Relaxed structures: I4/mmm WSi2(101) on I-42d ZnGeP2(110)

6 cells of WSi2(101) on 2 of ZnGeP2(110), with [1-3-1] along [1-11]; the film is strained by +4.2% and −2.8% in the plane and −0.3% along its normal. The learned potential PET-MAD placed the film on the substrate, for up to three pairs of terminations. DFT then relaxed up to 6 Å on each side of the interface, with the rest of the substrate held and the rest of the film rigid, and the same atoms of each slab alone.

The strained slab of I4/mmm WSi2(101) alone (48 Si and 24 W atoms), relaxed in r2SCAN+rVV10:
72
Lattice="6.5786 0 0 2.3926 12.4735 0 0 0 24" pbc="T T F"
Si 4.519 0.575 6.732
Si 0.532 2.654 6.732
Si 3.124 4.733 6.732
Si 5.715 6.812 6.732
Si 1.728 8.891 6.732
Si 4.32 10.97 6.732
W 0.341 0.314 7.677
W 2.932 2.393 7.677
W 5.524 4.472 7.677
W 1.537 6.551 7.677
W 4.128 8.63 7.677
W 6.72 10.709 7.677
Si 2.755 0.043 8.547
Si 5.346 2.122 8.547
Si 1.359 4.201 8.547
Si 3.951 6.28 8.547
Si 6.543 8.359 8.547
Si 2.556 10.438 8.547
Si 1.217 1.837 9.521
Si 3.808 3.916 9.521
Si 6.4 5.995 9.521
Si 2.413 8.074 9.521
Si 5.005 10.153 9.521
Si 7.596 12.232 9.521
W 3.651 1.543 10.557
W 6.243 3.622 10.557
W 2.256 5.701 10.557
W 4.848 7.78 10.557
W 7.439 9.859 10.557
W 3.452 11.938 10.557
Si 6.081 1.254 11.514
Si 2.094 3.333 11.514
Si 4.686 5.412 11.514
Si 7.277 7.491 11.514
Si 3.29 9.57 11.514
Si 5.882 11.649 11.514
Si 1.963 0.962 12.49
Si 4.554 3.041 12.49
Si 7.146 5.12 12.49
Si 3.159 7.199 12.49
Si 5.751 9.278 12.49
Si 8.342 11.357 12.49
W 4.399 0.67 13.449
W 6.99 2.749 13.449
W 3.003 4.827 13.449
W 5.595 6.906 13.449
W 8.187 8.985 13.449
W 4.2 11.064 13.449
Si 0.251 0.378 14.483
Si 2.843 2.457 14.483
Si 5.434 4.536 14.483
Si 1.447 6.615 14.483
Si 4.039 8.694 14.483
Si 6.631 10.772 14.483
Si 2.7 0.085 15.459
Si 5.292 2.164 15.459
Si 1.305 4.243 15.459
Si 3.897 6.322 15.459
Si 6.488 8.401 15.459
Si 2.501 10.48 15.459
W 1.141 1.883 16.363
W 3.732 3.962 16.363
W 6.324 6.041 16.363
W 2.337 8.12 16.363
W 4.928 10.199 16.363
W 7.52 12.278 16.363
Si 3.542 1.61 17.264
Si 6.133 3.689 17.264
Si 2.146 5.768 17.264
Si 4.738 7.847 17.264
Si 7.33 9.926 17.264
Si 3.343 12.005 17.264
